Relaxed structures from a DFT study of V on Si's site at the Si core of the basal 90° Shockley partial in SiC (P63mc)

They can include metastable forms and reference structures, such as a clean host or a free molecule. Learned potentials proposed many of the starting structures, and made any amorphous part.

The defect in the dipole's cell (C448Si447V, net moment 1 μB), relaxed in r2SCAN:
896
Lattice="19.5527 -20.1928 -1.5565 17.7566 20.1928 1.5522 0 0 12.3107" pbc="T T T"
Si 8.975 -2.386 -0.185
C 8.89 -5.504 -0.063
C 17.581 -17.965 -0.013
Si 19.372 -17.342 -0.008
C 19.456 -15.449 -0.009
Si 15.939 -14.796 -0.01
Si 21.245 -14.823 -0.011
C 15.971 -12.905 -0.01
C 21.284 -12.921 -0.013
Si 14.207 -12.273 -0.009
Si 19.513 -12.287 -0.011
Si 24.853 -12.31 -0.02
C 14.205 -10.4 -0.011
C 19.521 -10.395 -0.011
C 24.866 -10.398 -0.014
Si 12.429 -9.791 -0.011
Si 17.743 -9.765 -0.01
Si 23.084 -9.755 -0.012
Si 28.433 -9.761 -0.016
C 12.412 -7.917 -0.018
C 17.721 -7.872 -0.01
C 23.076 -7.844 -0.01
C 28.442 -7.832 -0.01
Si 8.883 -7.353 -0.034
Si 14.171 -7.283 -0.011
Si 19.49 -7.24 -0.009
Si 24.858 -7.198 -0.009
Si 30.235 -7.207 -0.018
C 14.13 -5.405 -0.009
C 19.436 -5.35 -0.008
C 24.829 -5.286 -0.005
C 30.261 -5.291 -0.022
Si 10.645 -4.887 -0.019
Si 5.409 -4.812 -0.021
Si 15.874 -4.748 -0.007
Si 21.201 -4.706 -0.01
Si 32.084 -4.694 -0.012
Si 26.618 -4.62 0.029
C 10.653 -3.056 -0.009
C 5.491 -2.926 -0.019
C 15.774 -2.857 0
C 21.086 -2.81 -0.013
C 32.168 -2.791 -0.017
Si 13.989 -2.254 0.003
Si 3.791 -2.238 0.011
Si 19.266 -2.197 -0.007
Si 24.641 -2.115 0.009
Si 30.379 -2.122 -0.037
C 13.784 -0.366 0.027
C 19.055 -0.312 -0.004
C 36.012 -0.304 -0.005
C 26.563 -2.686 0.088
C 4.056 -0.346 0.071
Si 5.933 0.243 0.123
Si 11.991 0.229 0.07
Si 27.167 0.539 0.365
Si 9.406 0.204 1.201
C 8.072 -3.028 1.362
Si 25.076 0.54 1.399
C 8.968 2.095 1.413
C 20.234 -17.98 1.534
C 22.121 -15.466 1.53
C 16.808 -15.432 1.529
Si 23.921 -14.851 1.522
Si 18.586 -14.808 1.528
C 13.332 -12.877 1.532
C 18.624 -12.912 1.528
C 23.954 -12.939 1.521
Si 16.858 -12.28 1.528
Si 22.179 -12.295 1.526
C 11.549 -10.413 1.529
C 16.86 -10.397 1.528
C 22.191 -10.394 1.527
C 27.54 -10.409 1.522
Si 9.773 -9.808 1.525
Si 15.084 -9.776 1.528
Si 20.409 -9.761 1.528
Si 25.76 -9.754 1.525
C 9.765 -7.943 1.512
C 15.063 -7.893 1.526
C 20.391 -7.861 1.529
C 25.762 -7.832 1.529
Si 11.529 -7.325 1.526
Si 16.824 -7.256 1.529
Si 22.167 -7.225 1.529
Si 27.549 -7.188 1.534
C 6.257 -5.456 1.516
C 11.509 -5.464 1.529
C 16.773 -5.371 1.531
C 22.119 -5.33 1.53
C 27.557 -5.269 1.545
Si 8.03 -4.877 1.457
Si 13.242 -4.787 1.529
Si 18.527 -4.725 1.531
Si 23.892 -4.675 1.532
Si 29.386 -4.659 1.531
C 2.89 -2.871 1.542
C 13.168 -2.896 1.541
C 18.412 -2.832 1.533
C 23.776 -2.78 1.534
C 29.457 -2.762 1.53
Si 6.373 -2.358 1.526
Si 11.396 -2.311 1.526
Si 16.61 -2.216 1.54
Si 21.938 -2.174 1.531
Si 33.118 -2.176 1.526
C 21.693 -0.292 1.529
C 33.36 -0.282 1.5
Si 19.893 0.329 1.539
Si 35.162 0.336 1.524
Si 29.933 0.364 1.505
C 14.381 2.178 1.549
C 19.722 2.221 1.54
C 30.103 2.23 1.485
C 24.887 2.39 1.535
Si 5.183 2.797 1.544
Si 10.752 2.757 1.515
Si 16.152 2.822 1.545
Si 21.465 2.866 1.537
Si 31.855 2.89 1.545
C 5.25 4.698 1.536
C 10.688 4.66 1.53
C 16.066 4.712 1.541
C 21.394 4.75 1.544
C 31.919 4.777 1.545
Si 7.057 5.308 1.508
Si 12.469 5.316 1.539
Si 17.836 5.355 1.542
Si 23.144 5.405 1.549
C 7.078 7.23 1.526
C 12.443 7.226 1.54
C 17.797 7.251 1.542
C 23.117 7.284 1.547
C 28.424 7.321 1.545
Si 10.655 7.854 1.537
Si 16.012 7.87 1.542
Si 21.34 7.888 1.544
Si 26.65 7.915 1.549
C 10.658 9.772 1.541
C 16.007 9.764 1.543
C 21.328 9.766 1.542
C 26.643 9.776 1.539
Si 14.229 10.401 1.543
Si 19.557 10.396 1.543
Si 24.867 10.383 1.54
C 14.252 12.308 1.546
C 19.572 12.287 1.544
C 24.866 12.251 1.535
Si 16.041 12.929 1.546
Si 21.347 12.899 1.542
C 16.097 14.823 1.549
C 21.39 14.781 1.543
Si 17.893 15.449 1.549
Si 27.661 -2.097 1.602
C 11.155 -0.421 1.592
C 1.346 -0.317 1.552
C 16.392 -0.331 1.557
Si 3.153 0.303 1.568
Si 14.57 0.285 1.582
C 3.355 2.194 1.551
Si 26.635 3.003 1.576
C 26.658 4.854 1.57
Si 28.426 5.45 1.554
C 18.006 17.346 1.555
Si 16.258 17.994 1.552
C 28.158 -0.248 1.724
C 6.746 -0.522 1.758
C 8.278 -0.527 2.471
Si 8.809 -2.357 2.905
Si 8.883 -7.34 3.046
C 8.879 -5.479 3.02
Si 10.618 -4.831 3.049
Si 24.684 -2.118 3.042
C 30.819 -0.255 3.014
C 24.415 -0.234 2.999
Si 22.555 0.361 3.048
Si 7.942 2.719 2.971
C 7.955 4.642 3.026
C 17.578 -17.963 3.067
Si 19.37 -17.34 3.07
C 19.454 -15.447 3.068
Si 15.956 -14.777 3.071
Si 21.243 -14.822 3.067
C 15.98 -12.894 3.07
C 21.283 -12.92 3.065
Si 14.211 -12.275 3.072
Si 19.512 -12.287 3.067
Si 24.855 -12.311 3.058
C 14.208 -10.402 3.069
C 19.521 -10.395 3.067
C 24.867 -10.399 3.063
Si 12.432 -9.795 3.066
Si 17.742 -9.766 3.068
Si 23.085 -9.756 3.066
Si 28.433 -9.76 3.064
C 12.418 -7.926 3.06
C 17.72 -7.873 3.068
C 23.077 -7.845 3.067
C 28.442 -7.831 3.073
Si 14.173 -7.283 3.064
Si 19.489 -7.241 3.068
Si 24.859 -7.199 3.067
Si 30.235 -7.207 3.075
C 14.133 -5.406 3.064
C 19.435 -5.352 3.07
C 24.832 -5.289 3.068
C 30.264 -5.291 3.083
Si 5.41 -4.818 3.065
Si 15.874 -4.746 3.07
Si 21.199 -4.708 3.069
Si 32.089 -4.7 3.074
Si 26.622 -4.621 3.074
C 5.497 -2.94 3.073
C 10.575 -2.936 3.056
C 15.77 -2.853 3.077
C 21.08 -2.815 3.069
C 32.185 -2.805 3.078
C 26.574 -2.688 3.077
Si 3.786 -2.248 3.081
Si 13.98 -2.248 3.085
Si 19.263 -2.199 3.073
Si 30.415 -2.117 3.07
C 13.699 -0.366 3.139
C 3.974 -0.35 3.11
C 19.046 -0.315 3.071
C 36.002 -0.302 3.076
Si 5.767 0.241 3.146
Si 0.505 0.321 3.094
Si 17.246 0.311 3.085
Si 32.564 0.36 3.052
C 6.069 2.131 3.067
C 11.662 2.12 3.086
C 17.068 2.204 3.081
C 22.35 2.247 3.079
C 27.419 2.347 3.118
C 32.711 2.255 3.079
Si 2.489 2.831 3.093
Si 13.452 2.782 3.089
Si 18.823 2.844 3.077
Si 24.066 2.931 3.097
V 29.27 2.939 3.11
Si 34.489 2.871 3.077
C 13.376 4.681 3.08
C 18.739 4.731 3.08
C 24.028 4.802 3.1
C 29.301 4.899 3.105
Si 9.759 5.279 3.064
Si 15.156 5.335 3.081
Si 20.498 5.374 3.081
Si 25.78 5.447 3.107
Si 31.075 5.438 3.086
C 9.758 7.208 3.074
C 15.121 7.239 3.081
C 20.462 7.263 3.082
C 25.769 7.313 3.093
Si 7.978 7.863 3.069
Si 13.333 7.86 3.081
Si 18.682 7.878 3.081
Si 23.993 7.905 3.086
Si 29.31 7.913 3.088
C 13.332 9.767 3.082
C 18.671 9.765 3.082
C 23.982 9.771 3.08
Si 11.553 10.418 3.081
Si 16.898 10.399 3.082
Si 22.21 10.391 3.081
C 11.569 12.342 3.084
C 16.919 12.297 3.084
C 22.217 12.271 3.08
Si 13.367 12.949 3.084
Si 18.7 12.918 3.084
Si 23.99 12.869 3.074
C 13.413 14.848 3.085
C 18.754 14.808 3.087
Si 20.539 15.428 3.085
Si 15.223 15.466 3.087
C 15.33 17.365 3.089
Si 18.912 17.979 3.095
Si 11.82 0.22 3.187
Si 27.868 0.576 3.416
Si 8.34 0.214 4.293
C 8.058 -3.006 4.496
Si 29.978 0.556 4.462
C 8.796 2.082 4.502
C 20.233 -17.978 4.608
Si 22.039 -17.359 4.611
C 22.121 -15.463 4.604
C 16.81 -15.433 4.61
Si 18.587 -14.808 4.609
Si 23.92 -14.849 4.597
C 13.322 -12.887 4.61
C 18.625 -12.912 4.607
C 23.954 -12.938 4.597
Si 16.859 -12.279 4.609
Si 22.179 -12.294 4.603
C 11.55 -10.407 4.607
C 16.861 -10.396 4.608
C 22.191 -10.394 4.605
C 27.539 -10.41 4.599
Si 9.773 -9.807 4.6
Si 15.085 -9.773 4.607
Si 20.409 -9.76 4.606
Si 25.761 -9.754 4.603
C 9.766 -7.944 4.585
C 15.062 -7.89 4.605
C 20.393 -7.859 4.607
C 25.761 -7.83 4.607
Si 11.528 -7.322 4.59
Si 16.824 -7.255 4.607
Si 22.17 -7.222 4.607
Si 27.544 -7.179 4.612
C 6.257 -5.462 4.597
C 11.507 -5.458 4.582
C 16.772 -5.37 4.609
C 22.126 -5.325 4.607
C 27.535 -5.245 4.624
Si 8.021 -4.868 4.556
Si 13.248 -4.798 4.604
Si 18.526 -4.726 4.609
Si 23.904 -4.668 4.605
Si 29.34 -4.608 4.608
C 2.892 -2.865 4.621
C 13.182 -2.918 4.613
C 18.411 -2.833 4.612
C 23.81 -2.765 4.596
C 29.339 -2.634 4.603
Si 11.415 -2.364 4.626
Si 6.377 -2.299 4.609
Si 16.611 -2.217 4.616
Si 21.95 -2.172 4.601
Si 33.129 -2.174 4.609
C 1.361 -0.317 4.641
C 16.405 -0.331 4.623
C 21.694 -0.292 4.578
C 33.361 -0.281 4.607
Si 14.595 0.287 4.64
Si 19.892 0.328 4.6
Si 35.161 0.338 4.618
Si 25.127 0.391 4.596
C 3.369 2.189 4.635
C 14.397 2.18 4.622
C 19.717 2.22 4.615
C 24.945 2.287 4.637
Si 10.683 2.684 4.598
Si 5.203 2.782 4.628
Si 16.16 2.825 4.62
Si 21.459 2.865 4.616
Si 31.922 2.948 4.633
C 10.655 4.62 4.61
C 5.257 4.688 4.615
C 16.071 4.714 4.619
C 21.391 4.751 4.62
C 31.948 4.816 4.625
Si 7.064 5.295 4.588
Si 12.452 5.296 4.615
Si 17.839 5.357 4.619
Si 23.138 5.417 4.627
Si 28.419 5.453 4.646
C 7.081 7.222 4.604
C 12.435 7.216 4.617
C 17.798 7.252 4.62
C 23.113 7.291 4.624
C 28.421 7.324 4.635
Si 10.652 7.854 4.614
Si 16.013 7.87 4.619
Si 21.338 7.891 4.621
Si 26.649 7.918 4.63
C 10.658 9.772 4.618
C 16.007 9.765 4.62
C 21.326 9.768 4.62
C 26.642 9.777 4.617
Si 14.23 10.404 4.62
Si 19.556 10.397 4.621
Si 24.867 10.386 4.618
C 14.251 12.311 4.623
C 19.571 12.287 4.622
C 24.866 12.256 4.612
Si 16.041 12.93 4.623
Si 21.346 12.898 4.62
C 16.096 14.825 4.625
C 21.389 14.779 4.621
Si 17.892 15.451 4.626
C 18.005 17.349 4.633
Si 16.254 17.995 4.63
Si 27.386 -2.066 4.671
C 6.595 -0.402 4.688
Si 3.181 0.298 4.667
C 30.198 2.386 4.719
Si 26.655 2.977 4.679
C 26.656 4.835 4.652
C 11.025 -0.534 4.836
C 26.917 -0.229 4.796
C 9.483 -0.554 5.513
Si 8.975 -2.386 5.97
C 17.589 -17.965 6.147
Si 19.377 -17.342 6.15
C 19.458 -15.448 6.147
Si 15.941 -14.794 6.147
Si 21.246 -14.823 6.145
C 15.971 -12.904 6.146
C 21.285 -12.92 6.143
Si 14.206 -12.274 6.147
Si 19.514 -12.287 6.145
Si 24.854 -12.309 6.136
C 14.205 -10.4 6.145
C 19.521 -10.395 6.145
C 24.866 -10.398 6.141
Si 12.43 -9.788 6.144
Si 17.743 -9.764 6.146
Si 23.084 -9.755 6.143
Si 28.433 -9.761 6.139
C 12.412 -7.915 6.138
C 17.721 -7.872 6.146
C 23.076 -7.844 6.146
C 28.442 -7.832 6.146
Si 8.883 -7.352 6.121
Si 14.171 -7.282 6.144
Si 19.49 -7.24 6.146
Si 24.858 -7.198 6.146
Si 30.235 -7.207 6.138
C 8.89 -5.503 6.093
C 14.13 -5.405 6.147
C 19.436 -5.35 6.147
C 30.261 -5.29 6.134
Si 10.645 -4.887 6.136
Si 5.409 -4.812 6.134
Si 15.874 -4.748 6.149
Si 21.201 -4.706 6.145
Si 32.082 -4.69 6.143
C 10.653 -3.056 6.146
C 5.491 -2.926 6.137
C 21.086 -2.811 6.142
C 32.163 -2.783 6.139
Si 19.266 -2.198 6.148
Si 30.374 -2.109 6.125
C 24.239 -0.261 6.098
C 36.013 -0.303 6.15
C 30.634 -0.215 6.075
Si 22.492 0.351 6.126
Si 32.499 0.376 6.124
C 11.688 2.121 6.141
Si 7.953 2.723 6.09
C 7.958 4.645 6.125
Si 9.759 5.283 6.144
Si 7.978 7.863 6.146
C 24.83 -5.285 6.151
Si 26.619 -4.618 6.184
C 15.774 -2.857 6.155
C 26.566 -2.683 6.243
Si 13.989 -2.254 6.158
Si 3.791 -2.238 6.166
Si 24.643 -2.116 6.165
C 13.784 -0.366 6.182
C 4.056 -0.345 6.227
C 19.055 -0.312 6.151
Si 11.991 0.229 6.226
Si 0.501 0.323 6.168
Si 17.241 0.311 6.165
C 6.1 2.141 6.184
C 17.066 2.204 6.161
C 22.34 2.246 6.151
C 32.721 2.258 6.169
C 27.514 2.356 6.225
Si 13.464 2.794 6.152
Si 18.822 2.841 6.157
Si 24.057 2.936 6.157
Si 34.495 2.869 6.166
Si 29.268 2.954 6.208
C 13.381 4.688 6.155
C 18.739 4.729 6.158
C 24.023 4.805 6.16
C 29.291 4.826 6.182
Si 15.159 5.338 6.156
Si 20.498 5.373 6.16
Si 25.777 5.445 6.183
Si 31.063 5.428 6.165
C 9.759 7.211 6.152
C 15.123 7.24 6.157
C 20.461 7.262 6.16
C 25.766 7.311 6.17
Si 13.334 7.859 6.155
Si 18.682 7.878 6.159
Si 23.991 7.905 6.164
Si 29.309 7.924 6.166
C 13.334 9.765 6.158
C 18.671 9.765 6.16
C 23.982 9.771 6.158
Si 11.555 10.414 6.158
Si 16.898 10.399 6.16
Si 22.21 10.391 6.159
C 11.575 12.331 6.162
C 16.918 12.298 6.162
C 22.217 12.27 6.158
Si 13.369 12.947 6.164
Si 18.7 12.919 6.161
Si 23.991 12.866 6.153
C 13.418 14.847 6.167
C 18.754 14.809 6.164
Si 20.54 15.43 6.163
Si 15.226 15.466 6.166
C 15.336 17.364 6.169
Si 18.914 17.98 6.175
Si 5.933 0.243 6.278
Si 27.175 0.539 6.527
Si 9.406 0.204 7.357
C 8.072 -3.027 7.518
Si 8.03 -4.877 7.613
Si 25.079 0.535 7.557
C 8.968 2.095 7.568
C 20.236 -17.98 7.691
C 22.122 -15.465 7.685
C 16.808 -15.433 7.685
Si 23.921 -14.851 7.677
Si 18.586 -14.808 7.684
C 13.325 -12.882 7.686
C 18.624 -12.912 7.683
C 23.954 -12.939 7.677
Si 16.857 -12.281 7.684
Si 22.179 -12.295 7.681
C 11.549 -10.409 7.684
C 16.86 -10.397 7.683
C 22.191 -10.394 7.682
C 27.54 -10.409 7.677
Si 9.772 -9.806 7.68
Si 15.085 -9.776 7.684
Si 20.409 -9.761 7.684
Si 25.761 -9.754 7.68
C 9.765 -7.942 7.667
C 15.063 -7.893 7.682
C 20.392 -7.861 7.685
C 25.762 -7.832 7.684
Si 11.53 -7.324 7.682
Si 16.824 -7.256 7.685
Si 22.167 -7.225 7.684
Si 27.549 -7.188 7.689
C 6.257 -5.455 7.671
C 11.509 -5.463 7.685
C 16.773 -5.371 7.687
C 22.119 -5.33 7.685
C 27.557 -5.268 7.7
Si 13.242 -4.787 7.685
Si 18.527 -4.726 7.686
Si 23.892 -4.676 7.687
Si 29.385 -4.657 7.687
C 2.89 -2.871 7.697
C 13.168 -2.896 7.696
C 18.412 -2.833 7.688
C 23.776 -2.781 7.688
C 29.455 -2.76 7.686
Si 6.373 -2.358 7.681
Si 11.396 -2.311 7.681
Si 16.61 -2.216 7.696
Si 21.938 -2.175 7.686
Si 33.118 -2.174 7.682
C 11.155 -0.421 7.747
C 1.346 -0.317 7.707
C 16.391 -0.331 7.712
C 21.694 -0.293 7.682
C 33.361 -0.281 7.655
Si 3.153 0.303 7.723
Si 14.57 0.285 7.737
Si 19.893 0.328 7.693
Si 35.164 0.337 7.68
Si 29.926 0.396 7.681
C 3.355 2.194 7.707
C 14.381 2.178 7.704
C 19.721 2.221 7.696
C 30.085 2.289 7.733
C 24.907 2.387 7.705
Si 5.183 2.797 7.7
Si 10.752 2.757 7.67
Si 16.152 2.822 7.7
Si 21.464 2.866 7.694
Si 31.862 2.895 7.705
C 5.25 4.698 7.691
C 10.688 4.66 7.686
C 16.066 4.712 7.697
C 21.392 4.75 7.699
C 26.662 4.849 7.73
C 31.922 4.78 7.702
Si 7.057 5.308 7.664
Si 12.469 5.316 7.694
Si 17.836 5.356 7.697
Si 23.142 5.406 7.706
Si 28.424 5.463 7.712
C 7.078 7.23 7.682
C 12.443 7.226 7.695
C 17.797 7.251 7.698
C 23.116 7.284 7.703
C 28.424 7.326 7.704
Si 10.655 7.854 7.692
Si 16.012 7.87 7.697
Si 21.339 7.888 7.699
Si 26.649 7.918 7.706
C 10.658 9.772 7.696
C 16.006 9.765 7.699
C 21.328 9.766 7.698
C 26.643 9.778 7.695
Si 14.229 10.402 7.698
Si 19.557 10.397 7.698
Si 24.867 10.384 7.696
C 14.252 12.308 7.701
C 19.572 12.287 7.699
C 24.866 12.252 7.69
Si 16.041 12.929 7.701
Si 21.347 12.899 7.697
C 16.097 14.824 7.704
C 21.39 14.781 7.698
Si 17.893 15.45 7.704
C 18.006 17.346 7.711
Si 16.257 17.995 7.708
Si 27.662 -2.093 7.761
Si 26.658 2.993 7.756
C 6.746 -0.522 7.914
C 28.156 -0.239 7.894
C 8.278 -0.527 8.627
Si 8.809 -2.357 9.061
Si 7.942 2.719 9.127
C 17.579 -17.965 9.223
Si 19.37 -17.341 9.226
C 19.454 -15.448 9.224
Si 15.95 -14.782 9.224
Si 21.242 -14.822 9.222
C 15.977 -12.898 9.224
C 21.283 -12.92 9.22
Si 14.208 -12.277 9.226
Si 19.512 -12.287 9.222
Si 24.856 -12.311 9.213
C 14.207 -10.404 9.224
C 19.521 -10.395 9.223
C 24.867 -10.399 9.219
Si 12.432 -9.794 9.222
Si 17.742 -9.766 9.223
Si 23.085 -9.756 9.221
Si 28.433 -9.76 9.219
C 12.418 -7.926 9.216
C 17.72 -7.874 9.223
C 23.077 -7.845 9.223
C 28.442 -7.831 9.228
Si 8.883 -7.34 9.201
Si 14.173 -7.283 9.219
Si 19.489 -7.241 9.224
Si 24.859 -7.199 9.223
Si 30.235 -7.207 9.23
C 8.879 -5.479 9.176
C 14.133 -5.406 9.22
C 19.435 -5.352 9.225
C 24.832 -5.289 9.223
C 30.263 -5.291 9.237
Si 5.41 -4.818 9.22
Si 10.618 -4.831 9.205
Si 15.874 -4.746 9.226
Si 21.199 -4.708 9.224
Si 32.089 -4.699 9.229
Si 26.622 -4.621 9.229
C 5.497 -2.94 9.228
C 10.575 -2.936 9.211
C 15.77 -2.853 9.232
C 21.08 -2.816 9.224
C 32.184 -2.804 9.233
C 26.571 -2.689 9.231
Si 3.786 -2.248 9.236
Si 13.98 -2.248 9.24
Si 19.263 -2.199 9.228
Si 24.682 -2.119 9.197
Si 30.414 -2.115 9.223
C 19.046 -0.315 9.226
C 30.822 -0.253 9.166
C 36.003 -0.303 9.231
C 24.409 -0.237 9.153
Si 0.506 0.321 9.249
Si 17.246 0.311 9.239
Si 22.552 0.36 9.202
Si 32.565 0.359 9.208
C 6.069 2.131 9.223
C 11.662 2.12 9.241
C 17.067 2.204 9.236
C 22.35 2.247 9.234
C 32.715 2.253 9.235
Si 2.49 2.831 9.249
Si 13.452 2.782 9.244
Si 18.821 2.844 9.232
Si 34.489 2.87 9.234
C 7.955 4.642 9.181
C 13.376 4.681 9.235
C 18.738 4.731 9.235
C 29.298 4.852 9.244
Si 9.759 5.279 9.22
Si 15.156 5.335 9.237
Si 20.497 5.375 9.236
Si 31.069 5.436 9.241
C 9.758 7.208 9.23
C 15.121 7.239 9.236
C 20.461 7.263 9.237
C 25.767 7.313 9.247
Si 7.978 7.863 9.224
Si 13.333 7.86 9.236
Si 18.681 7.879 9.236
Si 23.992 7.906 9.241
Si 29.31 7.92 9.242
C 13.332 9.767 9.238
C 18.671 9.766 9.237
C 23.982 9.772 9.235
Si 11.553 10.418 9.236
Si 16.898 10.399 9.237
Si 22.21 10.391 9.236
C 11.569 12.342 9.239
C 16.919 12.297 9.239
C 22.217 12.271 9.235
Si 18.7 12.918 9.239
Si 23.99 12.869 9.229
Si 13.367 12.95 9.239
C 18.754 14.808 9.242
C 13.412 14.851 9.24
Si 20.54 15.428 9.24
Si 15.223 15.467 9.242
C 15.329 17.365 9.244
C 13.699 -0.366 9.295
C 3.974 -0.35 9.266
Si 5.767 0.241 9.302
Si 11.821 0.22 9.342
C 27.523 2.377 9.3
Si 24.066 2.931 9.253
Si 29.275 3 9.253
C 24.027 4.802 9.255
Si 25.779 5.447 9.262
Si 18.913 17.979 9.25
Si 27.875 0.565 9.598
Si 8.34 0.214 10.448
Si 29.971 0.535 10.623
C 9.766 -7.945 10.74
Si 11.528 -7.323 10.746
C 11.507 -5.458 10.738
Si 8.021 -4.868 10.712
C 8.058 -3.007 10.651
C 21.692 -0.293 10.732
C 8.796 2.082 10.658
Si 7.064 5.295 10.743
C 20.233 -17.978 10.764
Si 22.039 -17.359 10.767
C 22.12 -15.464 10.759
C 16.805 -15.435 10.763
Si 18.585 -14.809 10.763
Si 23.92 -14.849 10.752
C 13.322 -12.89 10.765
C 18.624 -12.913 10.762
C 23.954 -12.938 10.752
Si 16.857 -12.281 10.763
Si 22.179 -12.295 10.758
C 11.55 -10.411 10.761
C 16.86 -10.397 10.763
C 22.191 -10.394 10.76
C 27.539 -10.41 10.754
Si 9.773 -9.808 10.755
Si 15.084 -9.774 10.761
Si 20.409 -9.76 10.761
Si 25.76 -9.754 10.758
C 15.062 -7.89 10.76
C 20.393 -7.86 10.762
C 25.761 -7.83 10.762
Si 16.824 -7.256 10.762
Si 22.17 -7.222 10.762
Si 27.544 -7.18 10.767
C 6.257 -5.462 10.753
C 16.772 -5.37 10.764
C 22.125 -5.325 10.763
C 27.534 -5.246 10.779
Si 13.248 -4.798 10.759
Si 18.526 -4.726 10.765
Si 23.903 -4.669 10.761
Si 29.338 -4.609 10.762
C 2.892 -2.865 10.777
C 13.182 -2.918 10.768
C 18.411 -2.833 10.767
C 23.809 -2.766 10.752
C 29.336 -2.638 10.756
Si 11.415 -2.364 10.781
Si 6.377 -2.299 10.764
Si 16.611 -2.217 10.771
Si 21.949 -2.172 10.756
Si 33.13 -2.177 10.764
Si 27.379 -2.066 10.826
C 6.595 -0.402 10.843
C 1.361 -0.317 10.797
C 16.405 -0.331 10.778
C 33.364 -0.285 10.761
Si 3.181 0.298 10.823
Si 14.595 0.287 10.795
Si 19.89 0.328 10.755
Si 35.162 0.336 10.773
Si 25.116 0.387 10.752
C 3.37 2.189 10.791
C 14.397 2.18 10.778
C 19.715 2.22 10.769
C 24.951 2.286 10.782
C 30.141 2.387 10.768
Si 10.683 2.684 10.754
Si 5.204 2.782 10.783
Si 16.16 2.825 10.775
Si 21.455 2.866 10.768
Si 31.892 2.935 10.774
Si 26.662 2.974 10.824
C 10.655 4.62 10.765
C 5.257 4.688 10.771
C 16.071 4.714 10.774
C 21.389 4.752 10.774
C 26.659 4.835 10.804
C 31.94 4.807 10.777
Si 12.452 5.296 10.771
Si 17.838 5.357 10.774
Si 23.136 5.419 10.78
Si 28.424 5.449 10.791
C 7.081 7.222 10.759
C 12.435 7.215 10.773
C 17.798 7.252 10.775
C 23.112 7.293 10.779
C 28.424 7.317 10.782
Si 10.652 7.854 10.769
Si 16.013 7.87 10.775
Si 21.337 7.892 10.776
Si 26.65 7.916 10.783
C 10.658 9.772 10.773
C 16.007 9.765 10.776
C 21.326 9.768 10.775
C 26.643 9.776 10.772
Si 14.23 10.404 10.775
Si 19.556 10.397 10.776
Si 24.868 10.386 10.773
C 14.251 12.311 10.777
C 19.571 12.287 10.777
C 24.867 12.256 10.767
Si 16.041 12.93 10.778
Si 21.346 12.898 10.775
C 16.096 14.824 10.78
C 21.389 14.779 10.777
Si 17.893 15.451 10.781
C 18.005 17.349 10.788
Si 16.255 17.994 10.785
C 11.025 -0.534 10.991
C 26.891 -0.233 10.951
C 9.483 -0.554 11.668
C 30.649 -0.241 12.217
Si 7.953 2.723 12.246
C 24.232 -0.261 12.256
Si 0.501 0.322 12.323
Si 17.241 0.311 12.32
Si 22.487 0.351 12.282
Si 32.497 0.367 12.277
C 6.1 2.14 12.339
C 11.688 2.121 12.297
C 17.066 2.204 12.317
C 22.335 2.246 12.301
C 32.703 2.254 12.31
Si 13.464 2.794 12.308
Si 18.822 2.841 12.313
Si 24.051 2.937 12.299
Si 29.265 2.943 12.315
Si 34.484 2.867 12.314
C 7.958 4.645 12.281
C 13.381 4.688 12.31
C 18.739 4.729 12.314
C 24.022 4.806 12.31
C 29.292 4.816 12.327
Si 9.759 5.283 12.299
Si 15.159 5.338 12.311
Si 20.498 5.373 12.315
Si 25.777 5.448 12.333
Si 31.062 5.423 12.319
C 9.759 7.211 12.307
C 15.123 7.24 12.313
C 20.462 7.262 12.316
C 25.766 7.313 12.322
Si 7.978 7.863 12.301
Si 13.334 7.859 12.311
Si 18.682 7.878 12.315
Si 23.991 7.905 12.318
Si 29.31 7.919 12.319
C 13.334 9.765 12.313
C 18.671 9.765 12.315
C 23.982 9.771 12.313
Si 11.555 10.414 12.313
Si 16.898 10.399 12.315
Si 22.21 10.391 12.314
C 11.575 12.331 12.317
C 16.918 12.298 12.317
C 22.217 12.27 12.313
Si 13.37 12.947 12.318
Si 18.7 12.919 12.317
Si 23.991 12.866 12.308
C 13.419 14.845 12.321
C 18.754 14.809 12.319
Si 20.54 15.43 12.318
Si 15.226 15.465 12.321
C 15.337 17.363 12.324
Si 18.914 17.98 12.33
C 27.506 2.357 12.372
